Relaxed structures from a DFT study of Te on As's site at the As core of the 30° Shockley partial in GaAs (F-43m)

They can include metastable forms and reference structures, such as a clean host or a free molecule. Learned potentials proposed many of the starting structures, and made any amorphous part.

The defect in the dipole's cell (As287Ga288Te, charge +1), relaxed in r2SCAN:
576
Lattice="21.4436 -19.6645 0.9696 20.3312 19.6645 -0.8532 0 0 16.0337" pbc="T T T"
As 12.495 9.41 -0.361
Ga 28.706 10.184 -0.287
As 17.201 6.142 -0.184
As 24.148 6.115 -0.153
Ga 19.522 6.946 -0.152
Ga 26.453 6.92 -0.206
As 19.491 9.398 -0.164
As 26.411 9.371 -0.209
Ga 14.83 10.217 -0.233
Ga 21.806 10.208 -0.158
As 14.855 12.677 -0.206
Ga 24.111 13.479 -0.15
Ga 17.276 3.695 -0.119
Ga 24.22 3.664 -0.098
As 21.804 12.663 -0.122
Ga 17.186 13.489 -0.132
As 24.128 15.934 -0.075
Ga 22.032 0.399 0.044
As 17.248 15.944 -0.046
Ga 19.576 16.78 -0.018
As 12.985 -0.402 0.142
Ga 15.246 0.444 0.051
Ga 26.864 -2.86 0.236
Ga 13.202 -2.826 0.27
As 31.643 -3.587 0.394
Ga 10.722 -6.544 0.47
Ga 31.623 -6.067 0.494
Te 10.769 -3.911 0.489
As 8.354 -7.04 0.596
Ga 6.079 -2.88 0.722
Ga 33.999 -2.808 0.861
As 6.134 -0.412 0.862
Ga 3.889 0.451 0.968
As 41.222 -0.422 1.1
Ga 38.932 0.412 1.161
As 4.215 2.891 1.204
As 34.162 -0.367 1.279
Ga 6.573 3.698 1.267
As 6.634 6.152 1.368
Ga 34.489 3.741 1.506
As 34.528 6.184 1.537
Ga 8.98 6.934 1.557
Ga 11.328 10.256 1.617
As 11.43 2.818 1.683
As 32.19 2.991 1.675
As 13.691 6.137 1.721
Ga 29.908 6.982 1.673
As 29.89 9.425 1.696
As 9.574 -0.583 1.771
Ga 13.75 3.684 1.799
Ga 27.681 3.671 1.85
As 27.621 6.128 1.79
Ga 16.021 6.951 1.806
As 16.002 9.405 1.785
As 22.959 9.387 1.843
Ga 18.327 10.215 1.838
Ga 25.267 10.195 1.806
As 25.256 12.65 1.836
As 18.439 2.862 1.91
As 25.383 2.852 1.91
Ga 20.752 3.673 1.92
As 20.681 6.125 1.862
Ga 22.994 6.934 1.853
As 18.339 12.67 1.875
Ga 20.657 13.489 1.894
As 23.222 -0.421 2.047
As 30.043 -0.411 1.954
Ga 25.524 0.4 2.008
As 20.704 15.944 1.978
Ga 23.015 16.78 1.961
As 16.288 -0.409 2.114
Ga 11.775 0.412 2.091
Ga 18.589 0.415 2.069
As 18.729 -16.788 2.209
Ga 21.038 -15.956 2.176
As 21.049 -3.685 2.189
Ga 16.446 -2.86 2.225
Ga 23.362 -2.87 2.191
As 21.105 -13.501 2.251
Ga 16.498 -12.674 2.312
Ga 23.424 -12.682 2.261
As 16.504 -10.222 2.336
As 23.449 -10.226 2.288
Ga 18.813 -9.407 2.29
Ga 25.773 -9.412 2.332
As 18.793 -6.953 2.273
As 25.768 -6.956 2.305
Ga 14.172 -6.167 2.343
Ga 21.107 -6.137 2.256
As 14.149 -3.704 2.326
As 28.053 -3.68 2.284
Ga 30.374 -2.823 2.32
Ga 28.094 -6.135 2.377
Ga 32.17 0.65 2.377
As 30.449 -10.256 2.483
Ga 11.883 -9.478 2.479
As 11.88 -7.027 2.523
As 32.793 -6.934 2.535
Ga 7.226 -6.214 2.632
Ga 9.447 -2.906 2.577
As 7.195 -3.761 2.685
Ga 35.135 -6.149 2.757
As 35.19 -3.693 2.843
Ga 7.467 0.44 2.758
Ga 37.544 -2.889 2.937
As 2.829 -0.421 2.979
Ga 0.542 0.424 3.038
As 37.79 -0.437 3.147
Ga 35.507 0.364 3.244
As 7.791 2.843 3.261
As 35.617 2.853 3.461
Ga 10.17 3.594 3.611
As 10.163 6.076 3.594
Ga 33.381 6.974 3.564
As 12.495 9.408 3.649
Ga 31.084 3.84 3.69
As 31.05 6.255 3.681
Ga 12.493 6.936 3.7
Ga 28.733 10.21 3.721
As 14.931 2.861 3.846
As 28.842 2.857 3.842
As 17.192 6.129 3.826
Ga 26.464 6.941 3.8
As 19.489 9.394 3.844
As 26.429 9.394 3.798
Ga 14.827 10.222 3.777
As 14.846 12.684 3.806
As 21.921 2.854 3.934
Ga 17.26 3.677 3.894
Ga 24.223 3.668 3.908
As 24.159 6.122 3.854
Ga 19.515 6.94 3.858
Ga 21.805 10.209 3.852
As 21.812 12.666 3.885
Ga 17.177 13.489 3.882
Ga 24.122 13.486 3.861
As 24.159 15.946 3.938
Ga 22.068 0.404 4.042
Ga 28.915 0.376 3.979
As 17.231 15.944 3.974
Ga 19.556 16.777 3.996
As 19.773 -0.415 4.064
As 26.629 -0.424 4.057
Ga 15.07 0.42 4.088
As 22.181 -16.78 4.174
Ga 17.577 -15.965 4.231
Ga 24.507 -15.947 4.186
As 17.593 -3.69 4.225
As 24.534 -3.692 4.219
Ga 19.894 -2.865 4.187
As 12.739 -0.423 4.206
As 17.639 -13.506 4.299
As 24.582 -13.494 4.269
Ga 19.948 -12.683 4.264
Ga 26.912 -12.68 4.332
As 19.965 -10.226 4.292
Ga 22.282 -9.41 4.289
As 15.33 -6.964 4.341
As 22.267 -6.956 4.27
Ga 17.638 -6.142 4.279
Ga 24.588 -6.145 4.294
Ga 12.948 -2.864 4.305
Ga 26.852 -2.868 4.253
As 13.057 -10.255 4.449
As 26.949 -10.22 4.35
Ga 15.353 -9.416 4.351
As 29.299 -6.933 4.408
As 31.66 -3.585 4.399
Ga 29.284 -9.405 4.459
Ga 10.657 -6.154 4.497
Ga 31.63 -6.066 4.5
As 10.648 -3.664 4.54
As 8.377 -7.002 4.614
Ga 6.134 -2.895 4.747
As 6.407 -0.434 4.826
Ga 34.039 -2.847 4.853
Ga 4.078 0.424 4.943
Ga 32.256 0.645 4.86
As 41.15 -0.423 5.13
Ga 38.862 0.415 5.203
As 4.244 2.879 5.204
As 34.38 -0.434 5.275
Ga 6.589 3.687 5.265
As 6.644 6.145 5.366
Ga 34.511 3.746 5.486
As 34.537 6.186 5.547
As 32.229 2.971 5.638
Ga 8.985 6.935 5.558
Ga 11.328 10.258 5.625
As 11.385 2.792 5.715
As 13.678 6.117 5.734
Ga 29.902 6.997 5.71
As 29.888 9.437 5.716
Ga 13.726 3.656 5.816
Ga 27.672 3.678 5.828
As 27.617 6.135 5.798
Ga 16.011 6.939 5.814
As 15.997 9.396 5.79
Ga 18.324 10.208 5.845
Ga 25.266 10.194 5.815
As 30.244 -0.354 5.948
As 18.442 2.86 5.916
As 25.377 2.853 5.919
Ga 20.754 3.672 5.927
As 20.683 6.123 5.868
Ga 22.995 6.933 5.858
As 22.959 9.385 5.85
As 25.251 12.645 5.851
As 18.34 12.664 5.879
Ga 20.658 13.487 5.898
Ga 18.601 0.412 6.04
Ga 25.486 0.4 6.047
As 20.707 15.943 5.978
Ga 23.017 16.785 5.96
As 16.307 -0.417 6.06
As 23.196 -0.423 6.075
As 18.714 -16.786 6.222
Ga 21.029 -15.953 6.188
As 21.047 -3.687 6.206
Ga 16.418 -2.867 6.209
Ga 23.358 -2.872 6.204
As 21.1 -13.499 6.261
Ga 16.504 -12.669 6.319
Ga 23.419 -12.674 6.271
As 16.505 -10.217 6.349
As 23.45 -10.219 6.297
Ga 18.814 -9.405 6.302
Ga 25.776 -9.404 6.343
As 18.789 -6.952 6.288
As 25.776 -6.947 6.313
Ga 14.162 -6.161 6.345
Ga 21.102 -6.139 6.269
As 14.123 -3.707 6.283
As 28.077 -3.66 6.288
Ga 30.403 -2.786 6.318
Ga 11.622 0.396 6.279
Ga 11.874 -9.452 6.443
As 11.866 -7.006 6.438
Ga 28.106 -6.121 6.384
As 30.451 -10.256 6.489
As 32.79 -6.932 6.546
Ga 7.217 -6.213 6.642
As 7.218 -3.772 6.722
Ga 9.512 -3.001 6.652
Ga 35.129 -6.147 6.777
As 35.174 -3.689 6.878
As 2.865 -0.414 6.918
Ga 37.523 -2.878 6.958
Ga 0.574 0.424 6.994
Ga 7.344 0.444 6.954
As 37.706 -0.419 7.203
As 9.512 -0.606 7.26
Ga 35.41 0.44 7.335
As 7.755 2.86 7.289
As 35.601 2.897 7.481
Ga 10.145 3.612 7.63
As 10.154 6.088 7.605
Ga 33.371 6.988 7.567
Ga 31.086 3.722 7.675
As 31.07 6.176 7.677
Ga 12.489 6.938 7.708
As 12.494 9.409 7.656
Ga 28.719 10.218 7.73
As 28.814 2.882 7.839
As 17.197 6.135 7.833
Ga 26.457 6.931 7.811
As 26.424 9.384 7.807
Ga 14.83 10.217 7.783
As 14.854 12.676 7.811
Ga 29.002 0.437 7.912
As 14.951 2.857 7.851
As 21.915 2.851 7.944
Ga 17.266 3.686 7.898
Ga 24.221 3.668 7.918
As 24.151 6.12 7.864
Ga 19.518 6.942 7.865
As 19.488 9.395 7.853
Ga 21.804 10.206 7.859
As 21.801 12.661 7.895
Ga 17.185 13.488 7.885
Ga 24.107 13.478 7.868
As 24.13 15.933 7.944
As 26.702 -0.412 8.032
As 17.246 15.943 7.971
Ga 19.573 16.78 7.999
As 19.728 -0.414 8.08
Ga 15.219 0.421 8.068
Ga 22.031 0.4 8.061
As 22.189 -16.781 8.173
Ga 17.578 -15.96 8.247
Ga 24.516 -15.951 8.184
As 17.565 -3.684 8.226
As 24.546 -3.685 8.225
Ga 19.872 -2.865 8.193
As 12.972 -0.451 8.157
As 17.639 -13.501 8.31
As 24.585 -13.497 8.268
Ga 19.949 -12.682 8.275
Ga 26.918 -12.69 8.334
As 19.97 -10.225 8.3
Ga 22.285 -9.408 8.299
As 22.273 -6.953 8.278
Ga 17.621 -6.138 8.288
Ga 24.594 -6.139 8.301
Ga 12.988 -2.91 8.301
Ga 26.866 -2.859 8.253
As 13.029 -10.223 8.446
As 26.951 -10.228 8.357
Ga 15.337 -9.413 8.36
As 15.313 -6.958 8.351
As 29.295 -6.936 8.417
As 31.643 -3.587 8.411
Ga 29.283 -9.408 8.466
Ga 10.725 -6.309 8.487
Ga 31.624 -6.067 8.511
As 10.761 -3.899 8.498
As 8.389 -7.01 8.614
Ga 6.089 -2.896 8.742
Ga 33.999 -2.809 8.877
As 6.134 -0.423 8.88
Ga 3.895 0.448 8.986
As 41.221 -0.422 9.118
Ga 38.931 0.412 9.178
As 4.216 2.889 9.222
As 34.162 -0.368 9.296
Ga 6.576 3.694 9.284
As 6.635 6.149 9.386
Ga 34.489 3.74 9.521
As 34.528 6.183 9.549
Ga 8.979 6.935 9.573
Ga 11.328 10.256 9.634
As 11.428 2.817 9.698
As 32.19 2.991 9.691
As 13.691 6.135 9.738
Ga 29.908 6.988 9.688
As 29.89 9.43 9.709
As 9.58 -0.613 9.783
Ga 13.746 3.681 9.812
As 27.622 6.131 9.806
Ga 16.02 6.949 9.822
As 16.001 9.404 9.801
Ga 25.268 10.198 9.819
As 18.436 2.859 9.926
As 25.384 2.853 9.926
Ga 20.75 3.672 9.936
Ga 27.681 3.673 9.866
As 20.681 6.124 9.878
Ga 22.994 6.934 9.869
As 22.96 9.388 9.859
Ga 18.326 10.214 9.855
As 18.337 12.669 9.892
As 25.258 12.651 9.851
Ga 20.655 13.488 9.91
As 30.043 -0.411 9.971
Ga 25.524 0.401 10.025
As 20.701 15.944 9.994
Ga 23.012 16.778 9.973
As 16.283 -0.412 10.127
As 23.222 -0.42 10.063
Ga 11.764 0.406 10.085
Ga 18.583 0.412 10.084
As 18.729 -16.788 10.226
Ga 21.038 -15.956 10.193
As 21.05 -3.685 10.202
Ga 16.416 -2.862 10.229
Ga 23.363 -2.87 10.206
As 21.105 -13.501 10.268
Ga 16.498 -12.672 10.328
Ga 23.424 -12.682 10.278
As 16.503 -10.22 10.349
As 23.449 -10.226 10.305
Ga 18.813 -9.406 10.306
Ga 25.773 -9.412 10.349
As 18.791 -6.953 10.288
As 25.768 -6.956 10.322
Ga 21.104 -6.137 10.272
As 14.121 -3.703 10.317
As 28.054 -3.68 10.301
Ga 30.375 -2.823 10.337
Ga 14.157 -6.158 10.367
Ga 28.094 -6.135 10.394
Ga 9.545 -3.003 10.409
Ga 32.17 0.65 10.393
As 30.449 -10.255 10.5
Ga 11.874 -9.449 10.482
As 11.863 -7.002 10.511
As 32.793 -6.934 10.552
Ga 7.224 -6.201 10.627
As 7.245 -3.756 10.688
Ga 35.135 -6.149 10.774
Ga 7.488 0.423 10.763
As 35.189 -3.693 10.86
Ga 37.542 -2.889 10.955
As 2.828 -0.422 10.994
Ga 0.543 0.424 11.054
As 37.789 -0.437 11.164
Ga 35.506 0.363 11.261
As 7.793 2.833 11.276
As 35.616 2.853 11.477
Ga 10.166 3.596 11.62
As 10.163 6.077 11.61
Ga 33.381 6.973 11.573
Ga 31.084 3.839 11.705
As 31.05 6.255 11.695
Ga 12.493 6.936 11.715
As 12.495 9.409 11.666
Ga 28.733 10.209 11.733
As 17.192 6.129 11.842
Ga 26.464 6.941 11.816
As 26.429 9.394 11.813
Ga 14.827 10.223 11.793
As 14.846 12.684 11.823
As 14.931 2.861 11.86
As 21.92 2.854 11.949
As 28.841 2.856 11.857
Ga 17.26 3.677 11.91
Ga 24.223 3.668 11.924
As 24.159 6.122 11.87
Ga 19.515 6.94 11.874
As 19.489 9.394 11.86
Ga 21.806 10.209 11.866
As 21.813 12.666 11.901
Ga 17.177 13.49 11.899
Ga 24.123 13.485 11.871
As 24.163 15.945 11.945
Ga 28.915 0.375 11.996
As 17.23 15.945 11.991
Ga 19.555 16.777 12.012
As 19.772 -0.415 12.078
As 26.629 -0.424 12.073
Ga 15.071 0.421 12.099
Ga 22.068 0.404 12.058
As 22.181 -16.78 12.191
Ga 17.576 -15.965 12.248
Ga 24.508 -15.948 12.201
As 17.594 -3.69 12.221
As 24.534 -3.692 12.235
Ga 19.894 -2.866 12.196
As 12.741 -0.423 12.207
As 17.639 -13.506 12.315
As 24.582 -13.495 12.285
Ga 19.948 -12.683 12.28
Ga 26.913 -12.68 12.348
As 19.965 -10.226 12.307
Ga 22.282 -9.41 12.305
As 22.267 -6.956 12.286
Ga 17.638 -6.143 12.294
Ga 24.588 -6.144 12.31
Ga 12.95 -2.864 12.3
Ga 26.852 -2.868 12.269
As 13.056 -10.256 12.444
As 26.95 -10.22 12.367
Ga 15.353 -9.418 12.366
As 15.33 -6.966 12.353
As 29.299 -6.933 12.425
As 31.66 -3.584 12.416
Ga 29.284 -9.405 12.476
Ga 10.658 -6.155 12.495
Ga 31.63 -6.066 12.517
As 10.647 -3.666 12.488
As 8.377 -7.002 12.613
Ga 6.141 -2.897 12.729
As 6.411 -0.435 12.834
Ga 34.039 -2.847 12.871
Ga 32.256 0.645 12.877
Ga 4.081 0.423 12.956
As 41.15 -0.423 13.147
Ga 38.861 0.416 13.22
As 4.245 2.877 13.219
As 34.38 -0.434 13.292
Ga 6.59 3.686 13.274
As 6.645 6.145 13.381
Ga 34.511 3.746 13.501
As 34.536 6.187 13.56
Ga 8.985 6.935 13.574
Ga 11.328 10.258 13.641
As 11.387 2.8 13.729
As 32.228 2.971 13.654
Ga 29.902 6.991 13.725
As 29.887 9.431 13.729
Ga 13.731 3.661 13.83
Ga 27.672 3.675 13.844
As 13.679 6.12 13.75
As 27.615 6.132 13.814
Ga 16.014 6.941 13.83
As 15.999 9.398 13.807
Ga 25.266 10.192 13.828
As 18.444 2.862 13.931
As 25.376 2.852 13.935
Ga 20.756 3.673 13.943
As 20.684 6.124 13.884
Ga 22.996 6.933 13.873
As 22.958 9.386 13.866
Ga 18.326 10.21 13.861
As 25.253 12.646 13.866
As 18.342 12.665 13.896
Ga 20.66 13.488 13.913
As 30.244 -0.354 13.964
As 20.71 15.944 13.992
Ga 23.021 16.786 13.969
As 16.312 -0.414 14.074
As 23.195 -0.424 14.091
Ga 18.606 0.414 14.056
Ga 25.486 0.399 14.063
As 18.714 -16.786 14.238
Ga 21.028 -15.953 14.205
As 21.045 -3.686 14.219
Ga 16.449 -2.865 14.212
Ga 23.357 -2.873 14.22
As 21.1 -13.498 14.278
Ga 16.504 -12.671 14.334
Ga 23.418 -12.674 14.288
As 23.45 -10.219 14.314
Ga 18.815 -9.406 14.318
As 18.792 -6.953 14.302
As 25.776 -6.947 14.33
Ga 21.105 -6.139 14.284
As 14.156 -3.716 14.263
As 28.077 -3.66 14.305
Ga 30.403 -2.786 14.336
Ga 11.638 0.405 14.27
As 16.506 -10.22 14.363
Ga 11.883 -9.483 14.446
Ga 25.776 -9.404 14.359
As 11.879 -7.035 14.426
Ga 14.178 -6.176 14.367
Ga 28.106 -6.121 14.401
As 30.451 -10.256 14.506
Ga 9.428 -2.914 14.495
As 32.79 -6.932 14.563
Ga 7.222 -6.224 14.635
As 7.191 -3.777 14.729
Ga 35.129 -6.147 14.794
As 35.174 -3.689 14.896
As 2.867 -0.413 14.932
Ga 37.523 -2.878 14.975
Ga 0.575 0.425 15.009
Ga 7.33 0.457 14.962
As 37.705 -0.418 15.22
As 9.513 -0.577 15.27
As 7.753 2.867 15.304
Ga 35.409 0.441 15.352
As 35.6 2.899 15.498
Ga 10.146 3.613 15.647
As 10.154 6.088 15.622
Ga 33.373 6.981 15.584
Ga 31.086 3.72 15.692
As 31.07 6.174 15.694
Ga 12.49 6.939 15.725
Ga 29.002 0.436 15.929
As 14.96 2.873 15.868
As 28.814 2.88 15.856
As 26.702 -0.412 16.049
As 21.915 2.85 15.961
As 19.729 -0.414 16.097
As 22.189 -16.781 16.189
Ga 24.516 -15.95 16.199
As 17.571 -3.684 16.242
As 24.544 -3.685 16.242
Ga 19.878 -2.864 16.21
Ga 17.577 -15.96 16.264
As 17.638 -13.502 16.327
As 24.585 -13.496 16.284
Ga 19.948 -12.682 16.292
Ga 26.918 -12.69 16.349
As 19.969 -10.226 16.317
Ga 22.285 -9.407 16.315
As 22.273 -6.953 16.294
Ga 17.633 -6.138 16.305
Ga 24.595 -6.139 16.318
As 26.95 -10.227 16.373
Ga 15.342 -9.424 16.377
As 15.325 -6.967 16.368
As 29.295 -6.936 16.434
As 13.031 -10.231 16.463
Ga 29.283 -9.409 16.483
